Relaxed structures from a DFT study of an adlayer of CoCp on Co/Si-terminated CoSi(100)

They can include metastable forms and reference structures, such as a clean host or a free molecule. Learned potentials proposed many of the starting structures, and made any amorphous part.

A slab (C20Co52H20Si48, net moment 0.5 μB), relaxed in rev-vdW-DF2 with the first 48 atoms held:
140
Lattice="12.4992 0 0 -3.1248 9.3744 0 0 0 25" pbc="T T F"
Co 0 2.219 6
Co 6.25 2.219 6
Co 3.125 5.344 6
Co 9.374 5.344 6
Co 0 8.469 6
Co 6.25 8.469 6
Si 0.983 0 6.055
Si 7.232 0 6.055
Si 4.107 3.125 6.055
Si 10.357 3.125 6.055
Si 0.983 6.25 6.055
Si 7.232 6.25 6.055
Si 4.687 0.58 6.874
Si 10.937 0.58 6.874
Co 2.468 1.562 6.929
Co 8.718 1.562 6.929
Si 1.562 3.704 6.874
Si 7.812 3.704 6.874
Co -0.657 4.687 6.929
Co 5.593 4.687 6.929
Si -1.562 6.829 6.874
Si 4.687 6.829 6.874
Co 2.468 7.812 6.929
Co 8.718 7.812 6.929
Co 4.687 2.468 8.21
Co 10.937 2.468 8.21
Co 1.562 5.593 8.21
Co 7.812 5.593 8.21
Co -1.562 8.718 8.21
Co 4.687 8.718 8.21
Si 0.58 1.562 8.264
Si 6.829 1.562 8.264
Si 3.704 4.687 8.264
Si 9.954 4.687 8.264
Si 0.58 7.812 8.264
Si 6.829 7.812 8.264
Co 5.344 0 9.139
Co 11.594 0 9.139
Si 3.125 0.983 9.084
Si 9.374 0.983 9.084
Co 2.219 3.125 9.139
Co 8.469 3.125 9.139
Si 0 4.107 9.084
Si 6.25 4.107 9.084
Co -0.906 6.25 9.139
Co 5.344 6.25 9.139
Si 3.125 7.232 9.084
Si 9.374 7.232 9.084
Co 0.014 2.207 10.415
Co 6.263 2.207 10.415
Co 3.154 5.347 10.433
Co 9.404 5.347 10.433
Co 0.006 8.467 10.424
Co 6.256 8.467 10.424
Si 0.984 -0.001 10.49
Si 4.112 3.113 10.465
Si 10.361 3.113 10.465
Si 0.994 6.258 10.491
Si 7.244 6.258 10.491
Si 4.109 9.373 10.49
Si 4.675 0.542 11.332
Si 10.925 0.542 11.331
Co 2.469 1.561 11.321
Co 8.719 1.561 11.321
Si 1.579 3.704 11.296
Si 7.829 3.704 11.296
Co -0.631 4.668 11.281
Co 5.618 4.668 11.282
Si -1.548 6.82 11.325
Si 4.702 6.82 11.325
Co 2.478 7.799 11.333
Co 8.728 7.799 11.333
Co 4.681 2.457 12.566
Co 10.931 2.457 12.566
Co 1.591 5.576 12.607
Co 7.841 5.576 12.607
Co -1.505 8.757 12.606
Co 4.745 8.757 12.606
Si 0.545 1.63 12.737
Si 6.795 1.63 12.737
Si 3.761 4.592 12.754
Si 10.011 4.592 12.754
Si 0.597 7.801 12.807
Si 6.846 7.801 12.808
Co -0.893 6.179 13.437
Co 5.357 6.179 13.437
Co 2.151 3.127 13.484
Co 8.401 3.127 13.484
Si 0.042 4.073 13.452
Si 6.292 4.073 13.452
Si 3.219 7.231 13.469
Si 9.469 7.231 13.469
Co 2.21 9.312 13.517
Co 8.46 9.312 13.516
Si 3.172 0.959 13.561
Si 9.421 0.959 13.561
Co 1.227 0.934 14.739
Co 7.477 0.934 14.739
Co 3.228 5.454 14.755
Co 9.478 5.454 14.755
H 2.016 8.656 15.402
H 8.268 8.652 15.404
C 2.87 9.287 15.731
C 9.12 9.285 15.733
H 2.692 2.808 15.76
H 8.94 2.808 15.759
H -1.633 7.862 15.86
H 4.613 7.86 15.855
H 4.998 1.88 16.034
H 11.244 1.877 16.031
C 2.921 3.834 16.032
C 9.17 3.834 16.032
H -1.086 3.847 16.066
H 5.165 3.849 16.067
C -2.049 8.83 16.096
C 4.199 8.828 16.093
C -0.37 1.265 16.169
C 5.882 1.267 16.17
C 4.226 4.37 16.221
C 10.475 4.369 16.22
H 0.897 4.811 16.252
H 7.147 4.813 16.253
C 1.979 4.883 16.324
C 8.229 4.883 16.325
C 4.097 5.723 16.641
C 10.348 5.722 16.64
C 1.754 0.534 16.727
C 8.004 0.529 16.727
C 2.703 6.04 16.716
C 8.954 6.04 16.717
C 7.111 1.648 16.755
C 0.857 1.651 16.753
H -1.32 6.359 16.928
H 4.928 6.361 16.929
H 2.276 6.989 17.026
H 8.528 6.989 17.028
H 2.766 0.513 17.127
H 9.016 0.505 17.126
H 1.072 2.624 17.182
H 7.327 2.62 17.186

A slab (C20Co52H20Si48), relaxed in rev-vdW-DF2 with the first 48 atoms held:
140
Lattice="12.4992 0 0 -3.1248 9.3744 0 0 0 25" pbc="T T F"
Co 0 2.219 6
Co 6.25 2.219 6
Co 3.125 5.344 6
Co 9.374 5.344 6
Co 0 8.469 6
Co 6.25 8.469 6
Si 0.983 0 6.055
Si 7.232 0 6.055
Si 4.107 3.125 6.055
Si 10.357 3.125 6.055
Si 0.983 6.25 6.055
Si 7.232 6.25 6.055
Si 4.687 0.58 6.874
Si 10.937 0.58 6.874
Co 2.468 1.562 6.929
Co 8.718 1.562 6.929
Si 1.562 3.704 6.874
Si 7.812 3.704 6.874
Co -0.657 4.687 6.929
Co 5.593 4.687 6.929
Si -1.562 6.829 6.874
Si 4.687 6.829 6.874
Co 2.468 7.812 6.929
Co 8.718 7.812 6.929
Co 4.687 2.468 8.21
Co 10.937 2.468 8.21
Co 1.562 5.593 8.21
Co 7.812 5.593 8.21
Co -1.562 8.718 8.21
Co 4.687 8.718 8.21
Si 0.58 1.562 8.264
Si 6.829 1.562 8.264
Si 3.704 4.687 8.264
Si 9.954 4.687 8.264
Si 0.58 7.812 8.264
Si 6.829 7.812 8.264
Co 5.344 0 9.139
Co 11.594 0 9.139
Si 3.125 0.983 9.084
Si 9.374 0.983 9.084
Co 2.219 3.125 9.139
Co 8.469 3.125 9.139
Si 0 4.107 9.084
Si 6.25 4.107 9.084
Co -0.906 6.25 9.139
Co 5.344 6.25 9.139
Si 3.125 7.232 9.084
Si 9.374 7.232 9.084
Co 0.03 2.223 10.432
Co 6.28 2.222 10.432
Co 3.131 5.343 10.424
Co 9.381 5.343 10.424
Co 0.014 8.456 10.415
Co 6.264 8.456 10.415
Si 4.12 3.134 10.491
Si 10.369 3.134 10.491
Si 0.985 6.249 10.49
Si 7.234 6.249 10.49
Si -2.138 9.363 10.464
Si 4.112 9.363 10.464
Si 4.705 0.58 11.296
Si 10.954 0.58 11.296
Co 2.494 1.543 11.279
Co 8.744 1.543 11.28
Si 1.578 3.696 11.325
Si 7.828 3.696 11.326
Co -0.646 4.675 11.333
Co 5.604 4.674 11.333
Si -1.574 6.793 11.331
Si 4.676 6.793 11.332
Co 2.47 7.811 11.321
Co 8.719 7.811 11.321
Co 4.72 2.453 12.607
Co 10.969 2.453 12.607
Co 1.621 5.635 12.606
Co 7.87 5.634 12.606
Co -1.567 8.708 12.566
Co 4.682 8.708 12.566
Si 0.546 7.881 12.736
Si 6.796 7.881 12.737
Si 0.638 1.469 12.753
Si 6.888 1.469 12.753
Si 3.723 4.677 12.809
Si 9.972 4.677 12.809
Si 3.169 0.951 13.45
Co 2.234 3.058 13.435
Co 8.483 3.057 13.435
Co 5.277 0.004 13.483
Co 11.527 0.004 13.484
Si 9.419 0.951 13.451
Si 0.097 4.109 13.47
Si 6.347 4.108 13.47
Co -0.913 6.189 13.515
Co 5.336 6.189 13.515
Si 3.172 7.209 13.561
Si 9.422 7.209 13.561
Co 1.227 7.186 14.739
Co 7.478 7.186 14.74
Co 0.11 2.33 14.755
Co 6.358 2.329 14.756
H -1.096 5.519 15.414
H 5.151 5.524 15.415
C -0.248 6.158 15.74
C 6.001 6.16 15.741
H 2.704 9.056 15.761
H 8.942 9.062 15.761
H 1.508 4.746 15.872
H 7.753 4.743 15.867
C -0.196 0.712 16.033
H 2.048 0.714 16.049
C 6.058 0.708 16.033
H -1.26 8.119 16.029
H 4.996 8.125 16.034
H 8.301 0.726 16.059
C 1.086 5.713 16.103
C 7.334 5.71 16.101
C 1.113 1.24 16.211
C 7.362 1.246 16.217
C -0.371 7.514 16.169
C 5.883 7.516 16.172
H 4.033 1.683 16.26
H 10.286 1.699 16.27
C 5.115 1.755 16.329
C 11.369 1.765 16.334
C 0.996 2.595 16.633
C 7.234 2.599 16.638
C -0.397 2.918 16.721
C 5.839 2.913 16.719
C 1.758 6.799 16.728
C 8.01 6.793 16.727
C 0.854 7.911 16.748
C 7.111 7.908 16.751
H 1.832 3.228 16.913
H 8.065 3.237 16.923
H -0.816 3.869 17.037
H 5.412 3.862 17.031
H 2.77 6.786 17.126
H 9.024 6.777 17.124
H 1.063 8.888 17.172
H 7.322 8.883 17.177

A slab (C25Co53H25Si48, net moment 1.7 μB), relaxed in rev-vdW-DF2 with the first 48 atoms held:
151
Lattice="12.4992 0 0 -3.1248 9.3744 0 0 0 25" pbc="T T F"
Co 0 2.219 6
Co 6.25 2.219 6
Co 3.125 5.344 6
Co 9.374 5.344 6
Co 0 8.469 6
Co 6.25 8.469 6
Si 0.983 0 6.055
Si 7.232 0 6.055
Si 4.107 3.125 6.055
Si 10.357 3.125 6.055
Si 0.983 6.25 6.055
Si 7.232 6.25 6.055
Si 4.687 0.58 6.874
Si 10.937 0.58 6.874
Co 2.468 1.562 6.929
Co 8.718 1.562 6.929
Si 1.562 3.704 6.874
Si 7.812 3.704 6.874
Co -0.657 4.687 6.929
Co 5.593 4.687 6.929
Si -1.562 6.829 6.874
Si 4.687 6.829 6.874
Co 2.468 7.812 6.929
Co 8.718 7.812 6.929
Co 4.687 2.468 8.21
Co 10.937 2.468 8.21
Co 1.562 5.593 8.21
Co 7.812 5.593 8.21
Co -1.562 8.718 8.21
Co 4.687 8.718 8.21
Si 0.58 1.562 8.264
Si 6.829 1.562 8.264
Si 3.704 4.687 8.264
Si 9.954 4.687 8.264
Si 0.58 7.812 8.264
Si 6.829 7.812 8.264
Co 5.344 0 9.139
Co 11.594 0 9.139
Si 3.125 0.983 9.084
Si 9.374 0.983 9.084
Co 2.219 3.125 9.139
Co 8.469 3.125 9.139
Si 0 4.107 9.084
Si 6.25 4.107 9.084
Co -0.906 6.25 9.139
Co 5.344 6.25 9.139
Si 3.125 7.232 9.084
Si 9.374 7.232 9.084
Co 0.016 2.212 10.42
Co 6.264 2.22 10.418
Co 3.155 5.348 10.429
Co 9.397 5.336 10.413
Co 0.018 8.47 10.41
Co 6.261 8.473 10.434
Si 0.984 0.015 10.496
Si 7.24 0.007 10.486
Si 4.107 3.129 10.474
Si 10.366 3.108 10.498
Si 1 6.24 10.495
Si 7.238 6.269 10.458
Si 4.686 0.55 11.312
Si 10.958 0.562 11.342
Co 2.461 1.56 11.34
Co 8.73 1.56 11.332
Si 1.58 3.678 11.312
Si 7.828 3.686 11.302
Co -0.621 4.658 11.285
Co 5.583 4.699 11.326
Si -1.547 6.818 11.274
Co 2.489 7.796 11.335
Co 8.74 7.803 11.295
Si 4.695 6.808 11.362
Co 7.823 5.597 12.531
Co 4.702 2.458 12.564
Co 10.957 2.451 12.62
Co 1.603 5.536 12.605
Co -1.469 8.723 12.575
Co 4.72 8.741 12.606
Si 9.93 4.692 12.728
Si 6.805 7.87 12.746
Si 6.823 1.617 12.753
Si 0.621 7.77 12.769
Si 3.776 4.587 12.864
Si 0.578 1.539 12.959
Si 6.309 4.045 13.443
Co -0.929 6.2 13.38
Si 3.213 0.943 13.503
Co 2.19 3.074 13.506
Co 8.418 3.105 13.506
Si 0.066 4.029 13.473
Si 3.194 7.247 13.493
Si 9.555 7.221 13.456
Co 2.216 9.307 13.502
Co 8.451 9.295 13.504
Si 9.435 0.931 13.6
Co 5.401 6.14 13.626
Co 7.651 6.946 14.562
Co 10.766 4.108 14.722
Co 7.475 0.901 14.779
Co 3.033 5.499 14.81
Co 1.488 0.572 14.871
H 1.768 8.974 15.243
H 5.078 6.436 15.343
H 8.118 3.348 15.519
C 5.795 0.156 15.626
H 5.132 2.295 15.591
H 1.585 3.158 15.623
H 0.371 5.58 15.588
C 9.113 3.652 15.843
C 6.141 6.436 15.776
C 2.022 4.101 15.946
H 8.889 5.869 15.881
H 0.015 7.913 15.95
C 5.833 1.552 15.963
C 1.356 5.376 15.986
H 9.872 7.478 16.008
H 6.493 8.659 16.003
H 10.233 1.724 16.15
C 9.505 4.994 16.084
C 10.209 2.806 16.236
H 4.091 7.871 16.185
C -2.142 8.413 16.238
C -0.738 8.642 16.238
C 3.828 8.915 16.235
C 6.732 7.649 16.328
C 3.314 4.283 16.526
C 0.318 0.237 16.634
C 2.601 0.621 16.637
H 6.163 4.346 16.563
C 10.82 4.998 16.619
C 2.205 6.305 16.625
H 4.064 3.514 16.674
C 11.25 3.638 16.724
C 6.463 5.38 16.7
H 11.747 0.364 16.751
H 3.56 1.104 16.794
C 6.984 1.774 16.752
C 7.679 0.546 16.917
C 1.321 1.204 16.891
C 3.418 5.639 16.944
H 1.969 7.338 16.858
H -1.131 5.874 16.951
H -0.296 3.315 17.118
H 7.294 2.719 17.185
H 1.172 2.2 17.286
H 8.581 0.402 17.504
H 4.27 6.075 17.457
C 7.354 7.292 17.553
C 7.173 5.91 17.779
H 7.884 7.974 18.217
H 7.575 5.348 18.62

A slab (C25Co53H25Si48, net moment 0.4 μB), relaxed in rev-vdW-DF2 with the first 48 atoms held:
151
Lattice="12.4992 0 0 -3.1248 9.3744 0 0 0 25" pbc="T T F"
Co 0 2.219 6
Co 6.25 2.219 6
Co 3.125 5.344 6
Co 9.374 5.344 6
Co 0 8.469 6
Co 6.25 8.469 6
Si 0.983 0 6.055
Si 7.232 0 6.055
Si 4.107 3.125 6.055
Si 10.357 3.125 6.055
Si 0.983 6.25 6.055
Si 7.232 6.25 6.055
Si 4.687 0.58 6.874
Si 10.937 0.58 6.874
Co 2.468 1.562 6.929
Co 8.718 1.562 6.929
Si 1.562 3.704 6.874
Si 7.812 3.704 6.874
Co -0.657 4.687 6.929
Co 5.593 4.687 6.929
Si -1.562 6.829 6.874
Si 4.687 6.829 6.874
Co 2.468 7.812 6.929
Co 8.718 7.812 6.929
Co 4.687 2.468 8.21
Co 10.937 2.468 8.21
Co 1.562 5.593 8.21
Co 7.812 5.593 8.21
Co -1.562 8.718 8.21
Co 4.687 8.718 8.21
Si 0.58 1.562 8.264
Si 6.829 1.562 8.264
Si 3.704 4.687 8.264
Si 9.954 4.687 8.264
Si 0.58 7.812 8.264
Si 6.829 7.812 8.264
Co 5.344 0 9.139
Co 11.594 0 9.139
Si 3.125 0.983 9.084
Si 9.374 0.983 9.084
Co 2.219 3.125 9.139
Co 8.469 3.125 9.139
Si 0 4.107 9.084
Si 6.25 4.107 9.084
Co -0.906 6.25 9.139
Co 5.344 6.25 9.139
Si 3.125 7.232 9.084
Si 9.374 7.232 9.084
Co 0.008 2.207 10.423
Co 6.281 2.231 10.422
Co 9.396 5.336 10.429
Co 3.128 5.353 10.423
Co 0.021 8.459 10.403
Co 6.272 8.483 10.43
Si -2.139 9.357 10.436
Si 7.241 0.022 10.506
Si 4.12 3.146 10.462
Si 10.36 3.108 10.5
Si 0.98 6.258 10.498
Si 7.245 6.256 10.488
Co 2.473 1.551 11.233
Si 4.71 0.576 11.272
Si 10.926 0.556 11.348
Si 1.56 3.691 11.319
Si 7.812 3.683 11.339
Co -0.629 4.637 11.326
Co 5.598 4.702 11.31
Si -1.549 6.781 11.325
Si 4.683 6.847 11.28
Co 2.457 7.825 11.327
Co 8.72 7.807 11.34
Co 8.717 1.564 11.392
Co 4.686 2.442 12.543
Co -1.543 8.728 12.52
Co 10.965 2.435 12.636
Co 1.575 5.61 12.613
Co 7.844 5.568 12.59
Co 4.688 8.699 12.605
Si 0.622 1.486 12.696
Si 10.023 4.6 12.773
Si 3.699 4.698 12.764
Si 6.841 1.514 12.924
Si 0.552 7.833 12.864
Si 6.905 7.76 12.85
Si 3.141 0.933 13.339
Co 2.234 3.043 13.41
Co -0.87 6.178 13.443
Co 5.289 6.274 13.409
Co 5.231 0.013 13.472
Si 6.227 4.186 13.47
Si 3.153 7.191 13.484
Si 9.481 7.286 13.516
Co 8.485 9.338 13.525
Si 9.42 1.023 13.591
Co 8.401 3.109 13.555
Si 0.083 4.08 13.572
Co 9.437 5.492 14.72
Co 0.211 2.181 14.774
Co 5.798 2.49 14.827
Co 6.08 8.554 14.819
Co 1.402 7.074 14.852
H 3.207 3.513 15.313
H 3.467 9.094 15.437
H 8.221 2.954 15.454
H 8.706 8.833 15.516
H 1.951 0.07 15.582
H 6.902 5.353 15.612
C 8.643 3.938 15.742
C 12.27 0.423 15.812
H 3.674 0.899 15.818
C 4.082 3.09 15.816
H -0.175 4.914 15.841
H 4.245 6.529 15.774
C 4.392 8.768 15.896
C 1.158 0.713 15.95
C 7.901 5.156 15.963
H -1.168 7.426 16.02
C 4.828 7.408 16.032
C 4.327 1.712 16.081
H 10.783 3.498 16.098
C 0.378 5.799 16.12
C 9.954 4.163 16.241
C -0.153 7.125 16.244
C 5.168 3.83 16.346
C 11.55 1.527 16.384
H 10.475 1.611 16.429
H 5.235 4.908 16.367
C 8.501 0.231 16.487
C 1.741 5.818 16.534
H 8.435 1.31 16.591
C 1.287 1.972 16.604
H 2.41 4.964 16.578
C 8.749 6.083 16.628
C 0.883 7.947 16.745
C 5.552 1.603 16.795
C 10.003 5.455 16.814
C 6.047 7.422 16.752
C -0.013 2.455 16.9
H 2.207 2.453 16.907
C 6.079 2.906 16.944
C 2.04 7.143 16.935
H 8.515 7.095 16.936
C 6.407 8.762 16.998
H 0.788 8.98 17.05
H 6.565 6.557 17.134
H 5.99 0.697 17.194
H -1.657 5.884 17.341
H -0.226 3.37 17.445
H 2.966 7.484 17.381
H 6.997 3.167 17.462
H 7.291 9.081 17.541

A slab (C25Co53H25Si48, net moment 0.7 μB), relaxed in rev-vdW-DF2 with the first 48 atoms held:
151
Lattice="12.4992 0 0 -3.1248 9.3744 0 0 0 25" pbc="T T F"
Co 0 2.219 6
Co 6.25 2.219 6
Co 3.125 5.344 6
Co 9.374 5.344 6
Co 0 8.469 6
Co 6.25 8.469 6
Si 0.983 0 6.055
Si 7.232 0 6.055
Si 4.107 3.125 6.055
Si 10.357 3.125 6.055
Si 0.983 6.25 6.055
Si 7.232 6.25 6.055
Si 4.687 0.58 6.874
Si 10.937 0.58 6.874
Co 2.468 1.562 6.929
Co 8.718 1.562 6.929
Si 1.562 3.704 6.874
Si 7.812 3.704 6.874
Co -0.657 4.687 6.929
Co 5.593 4.687 6.929
Si -1.562 6.829 6.874
Si 4.687 6.829 6.874
Co 2.468 7.812 6.929
Co 8.718 7.812 6.929
Co 4.687 2.468 8.21
Co 10.937 2.468 8.21
Co 1.562 5.593 8.21
Co 7.812 5.593 8.21
Co -1.562 8.718 8.21
Co 4.687 8.718 8.21
Si 0.58 1.562 8.264
Si 6.829 1.562 8.264
Si 3.704 4.687 8.264
Si 9.954 4.687 8.264
Si 0.58 7.812 8.264
Si 6.829 7.812 8.264
Co 5.344 0 9.139
Co 11.594 0 9.139
Si 3.125 0.983 9.084
Si 9.374 0.983 9.084
Co 2.219 3.125 9.139
Co 8.469 3.125 9.139
Si 0 4.107 9.084
Si 6.25 4.107 9.084
Co -0.906 6.25 9.139
Co 5.344 6.25 9.139
Si 3.125 7.232 9.084
Si 9.374 7.232 9.084
Co 0.022 2.223 10.427
Co 6.264 2.219 10.425
Co 3.139 5.328 10.41
Co 9.398 5.354 10.424
Co 0.022 8.472 10.425
Co 6.268 8.475 10.414
Si 7.238 0.024 10.481
Si 4.113 3.121 10.481
Si 10.36 3.14 10.501
Si 0.98 6.239 10.453
Si 7.242 6.253 10.49
Si -2.125 9.373 10.495
Si 4.705 0.559 11.347
Si 10.944 0.583 11.281
Co 8.725 1.57 11.322
Si 1.556 3.658 11.343
Si 7.822 3.698 11.301
Co 5.603 4.677 11.287
Si -1.561 6.803 11.338
Si 4.704 6.823 11.277
Co 2.479 7.796 11.257
Co 8.737 7.811 11.32
Co 2.494 1.534 11.354
Co -0.674 4.686 11.365
Co 1.563 5.59 12.541
Co 10.966 2.446 12.594
Co 4.713 2.501 12.596
Co 7.81 5.556 12.594
Co -1.507 8.679 12.604
Co 4.729 8.728 12.564
Si 3.667 4.705 12.739
Si 0.657 7.738 12.75
Si 0.663 1.496 12.816
Si 6.841 7.8 12.783
Si 6.825 1.584 12.87
Si 9.981 4.641 12.931
Co 11.572 0.012 13.41
Co 5.268 6.214 13.418
Si 3.187 7.182 13.38
Co 2.285 9.278 13.449
Si 9.454 0.926 13.474
Co 2.23 3.044 13.521
Co 8.413 3.109 13.46
Si 0.062 4.139 13.543
Si 6.299 4.058 13.508
Co -0.928 6.222 13.547
Si 9.368 7.298 13.49
Si 3.25 1 13.571
Co 7.718 0.726 14.804
Co -0.111 2.307 14.811
Co 4.46 4.091 14.75
Co 0.168 8.533 14.772
Co 8.986 5.618 14.87
H 2.185 5.492 15.284
H 9.793 2.875 15.428
H 6.37 6.506 15.401
H 1.994 2.81 15.502
H -1.136 6.055 15.495
H -2.373 8.487 15.602
H 10.573 0.325 15.84
H 5.114 0.635 15.781
C 2.846 3.438 15.811
C 2.89 4.865 15.818
C -0.683 7.008 15.816
H 3.346 7.716 15.819
C 10.722 2.564 15.892
H 6.991 3.939 15.858
C 7.268 6.143 15.903
C -1.388 8.258 15.981
C 6.138 0.526 16.103
C 11.155 1.209 16.077
C 3.754 8.679 16.097
C 7.594 4.778 16.155
C 8.328 6.938 16.41
C 0.588 7.154 16.443
H 8.366 8.02 16.409
C 4.009 2.963 16.506
C -0.787 3.424 16.453
H -0.829 4.504 16.528
C 4.096 5.264 16.463
C 5.076 8.949 16.544
C 7 1.545 16.58
H 1.334 6.384 16.579
H 4.241 1.932 16.733
H 4.437 6.275 16.651
H 5.878 8.226 16.663
C -0.531 9.156 16.673
C 8.268 0.962 16.85
C -0.112 1.245 16.777
H 6.722 2.566 16.777
C 4.753 4.086 16.924
C 8.823 4.734 16.867
H 2.379 0.806 16.951
C 0.237 2.6 16.99
C 9.283 6.062 17.009
C 0.67 8.461 16.968
H 0.417 0.388 17.163
H 9.116 1.477 17.282
H 9.305 3.852 17.267
H 1.126 2.955 17.505
H 5.65 4.08 17.535
H 10.192 6.367 17.518
H 1.506 8.852 17.536

A slab (C25Co53H25Si48, net moment 0.7 μB), relaxed in rev-vdW-DF2 with the first 48 atoms held:
151
Lattice="12.4992 0 0 -3.1248 9.3744 0 0 0 25" pbc="T T F"
Co 0 2.219 6
Co 6.25 2.219 6
Co 3.125 5.344 6
Co 9.374 5.344 6
Co 0 8.469 6
Co 6.25 8.469 6
Si 0.983 0 6.055
Si 7.232 0 6.055
Si 4.107 3.125 6.055
Si 10.357 3.125 6.055
Si 0.983 6.25 6.055
Si 7.232 6.25 6.055
Si 4.687 0.58 6.874
Si 10.937 0.58 6.874
Co 2.468 1.562 6.929
Co 8.718 1.562 6.929
Si 1.562 3.704 6.874
Si 7.812 3.704 6.874
Co -0.657 4.687 6.929
Co 5.593 4.687 6.929
Si -1.562 6.829 6.874
Si 4.687 6.829 6.874
Co 2.468 7.812 6.929
Co 8.718 7.812 6.929
Co 4.687 2.468 8.21
Co 10.937 2.468 8.21
Co 1.562 5.593 8.21
Co 7.812 5.593 8.21
Co -1.562 8.718 8.21
Co 4.687 8.718 8.21
Si 0.58 1.562 8.264
Si 6.829 1.562 8.264
Si 3.704 4.687 8.264
Si 9.954 4.687 8.264
Si 0.58 7.812 8.264
Si 6.829 7.812 8.264
Co 5.344 0 9.139
Co 11.594 0 9.139
Si 3.125 0.983 9.084
Si 9.374 0.983 9.084
Co 2.219 3.125 9.139
Co 8.469 3.125 9.139
Si 0 4.107 9.084
Si 6.25 4.107 9.084
Co -0.906 6.25 9.139
Co 5.344 6.25 9.139
Si 3.125 7.232 9.084
Si 9.374 7.232 9.084
Co 0.026 2.223 10.424
Co 6.259 2.219 10.429
Co 3.144 5.332 10.407
Co 9.392 5.349 10.424
Si 0.984 6.24 10.446
Co 0.021 8.469 10.423
Co 6.267 8.475 10.419
Si 7.236 0.025 10.487
Si 4.112 3.119 10.491
Si 10.36 3.134 10.496
Si 7.24 6.251 10.496
Si -2.125 9.372 10.495
Si 10.948 0.578 11.285
Co 2.504 1.527 11.34
Co 8.719 1.57 11.326
Si 1.567 3.665 11.325
Si 7.814 3.693 11.305
Co 5.598 4.676 11.297
Si -1.567 6.803 11.334
Si 4.707 6.823 11.28
Co 2.483 7.794 11.251
Co 8.734 7.809 11.326
Si 4.7 0.557 11.359
Co -0.673 4.686 11.355
Co 1.569 5.604 12.531
Co 10.969 2.438 12.585
Co 4.704 2.495 12.617
Co 7.804 5.548 12.601
Co -1.508 8.678 12.605
Co 4.727 8.729 12.574
Si 0.647 7.746 12.728
Si 0.69 1.492 12.808
Si 3.677 4.698 12.781
Si 6.841 7.798 12.793
Si 6.815 1.579 12.905
Si 9.976 4.616 12.888
Co 11.575 0.011 13.426
Co 5.268 6.21 13.425
Si 3.185 7.158 13.362
Si 9.453 0.931 13.466
Co 2.229 3.096 13.466
Co 8.407 3.104 13.469
Si 6.275 4.05 13.523
Si 0.079 4.121 13.503
Co -0.933 6.189 13.537
Si 9.373 7.294 13.495
Co 2.281 9.258 13.452
Si 3.227 1.042 13.63
Co 7.742 0.726 14.825
Co -0.044 2.311 14.769
Co 4.459 4.072 14.83
Co 9.059 5.567 14.845
Co 0.181 8.529 14.758
H -1.095 5.908 15.304
H 6.47 6.386 15.369
H 9.831 2.675 15.474
H 1.716 4.286 15.626
C -0.59 6.865 15.619
H 10.819 0.174 15.72
H 3 7.971 15.677
H -2.304 8.291 15.782
C 10.795 2.417 15.896
H 7.06 3.824 15.872
C 7.365 6.034 15.879
C 11.341 1.091 15.987
C 2.732 4.219 15.991
H 1.503 6.211 15.951
C -1.286 8.056 16.043
C 3.625 8.771 16.039
H 5.263 1.054 16.093
C 7.69 4.664 16.122
C 0.74 6.953 16.115
H 3.015 2.005 16.187
H 3.421 6.352 16.204
C 6.274 0.72 16.282
C 3.417 3.004 16.316
C 3.612 5.295 16.294
H 5.639 7.825 16.32
C 8.403 6.833 16.42
C 5.005 8.701 16.378
C -0.759 3.322 16.456
H 8.413 7.914 16.462
C 0.102 1.196 16.633
H -0.874 4.394 16.571
C 7.38 1.47 16.769
C 8.918 4.626 16.833
C 4.801 4.752 16.847
C 0.86 8.162 16.839
C -0.381 8.844 16.799
C 8.506 0.606 16.851
C 0.355 2.56 16.901
C 4.679 3.343 16.872
H 0.714 0.375 16.952
C 9.368 5.955 16.997
H 7.379 2.496 17.111
H 9.406 3.744 17.227
H 2.556 0.411 17.305
H 9.466 0.88 17.267
H 5.391 2.66 17.309
H 5.623 5.327 17.254
H 1.228 2.953 17.409
H 1.733 8.502 17.38
H 10.277 6.257 17.51
